Relaxed structures: Cmcm BaPd(010) on Fm-3m La(111)

3 cells of BaPd(010) on 5 of La(111), with [10-1] along [1-21]; the film is strained by +2.3% and −3.8% in the plane and +1.5% along its normal. The learned potential PET-MAD placed the film on the substrate, for up to three pairs of terminations. DFT then relaxed up to 6 Å on each side of the interface, with the rest of the substrate held and the rest of the film rigid, and the same atoms of each slab alone.

The interface (12 Ba, 20 La and 12 Pd atoms), relaxed in r2SCAN+rVV10:
44
Lattice="0 6.4357 0 -9.2891 -3.2178 0 0 0 34.56" pbc="T T F"
La -7.428 -0.01 6.83
La -3.712 -0.01 6.83
La -9.286 3.208 6.83
La -5.57 3.208 6.83
La -1.854 3.208 6.83
La -7.425 -2.156 9.624
La -9.283 1.062 9.624
La -5.567 1.062 9.624
La -1.851 1.062 9.624
La -3.709 4.28 9.624
La -1.573 3.359 12.448
La -3.708 -0.053 12.684
La -5.274 2.9 12.809
La -9.037 3.069 12.843
La -7.303 -0.015 13.188
La -1.444 1.442 15.198
La -3.549 4.518 15.327
La -7.045 -2.412 15.649
La -0.005 4.616 16.302
La -5.242 1.027 16.491
Pd -1.976 3.173 17.648
Pd -7.439 2.123 18.286
Ba -8.07 -1.053 18.838
Ba -2.181 0.324 18.961
Ba -4.648 3.663 19.159
Pd -5.32 0.442 19.546
Pd -0.666 4.356 19.831
Pd -6.72 -1.202 21.569
Pd -3.825 1.765 21.573
Ba -7.07 1.98 21.834
Ba -0.736 2.13 22.184
Ba -3.734 -1.239 22.358
Ba -6.938 -1.189 24.893
Ba -3.842 2.029 24.893
Ba -0.746 5.247 24.893
Pd -3.841 -1.183 25.725
Pd -6.937 2.035 25.725
Pd -0.744 2.035 25.725
Pd -8.482 0.42 27.286
Pd -2.289 0.42 27.286
Pd -5.386 3.638 27.286
Ba -8.482 -2.794 28.266
Ba -5.386 0.424 28.266
Ba -2.289 3.642 28.266

The slab of Fm-3m La(111) alone (20 La atoms), relaxed in r2SCAN+rVV10:
20
Lattice="0 6.4357 0 -9.2891 -3.2178 0 0 0 22.4" pbc="T T F"
La -7.428 -0.01 6.895
La -3.712 -0.01 6.895
La -9.286 3.208 6.895
La -5.57 3.208 6.895
La -1.854 3.208 6.895
La -7.425 -2.156 9.69
La -9.283 1.062 9.69
La -5.567 1.062 9.69
La -1.851 1.062 9.69
La -3.709 4.28 9.69
La -9.253 -1.433 12.718
La -5.557 -1.418 12.71
La -7.432 1.772 12.791
La -3.689 1.767 12.769
La -1.869 5.011 12.761
La -7.482 -0.173 15.586
La -3.792 -0.145 15.592
La -5.608 3.121 15.581
La -1.873 3.079 15.568
La -0.084 6.325 15.596

The strained slab of Cmcm BaPd(010) alone (12 Ba and 12 Pd atoms), relaxed in r2SCAN+rVV10:
24
Lattice="0 6.4357 0 -9.2891 -3.2178 0 0 0 22.4" pbc="T T F"
Ba -8.42 0.361 6.529
Ba -2.229 0.361 6.532
Ba -5.327 3.575 6.53
Pd -8.417 -2.859 7.515
Pd -5.335 0.355 7.517
Pd -2.228 3.571 7.514
Pd -6.878 -1.248 9.085
Pd -3.781 1.967 9.075
Pd -0.681 5.184 9.069
Ba -3.779 -1.255 9.9
Ba -6.876 1.964 9.905
Ba -0.682 1.964 9.903
Ba -6.877 -1.256 12.498
Ba -3.78 1.961 12.498
Ba -0.684 5.179 12.498
Pd -3.779 -1.251 13.33
Pd -6.876 1.967 13.33
Pd -0.683 1.967 13.33
Pd -8.421 0.353 14.891
Pd -2.228 0.353 14.891
Pd -5.324 3.571 14.891
Ba -8.421 -2.861 15.871
Ba -5.324 0.357 15.871
Ba -2.228 3.575 15.871
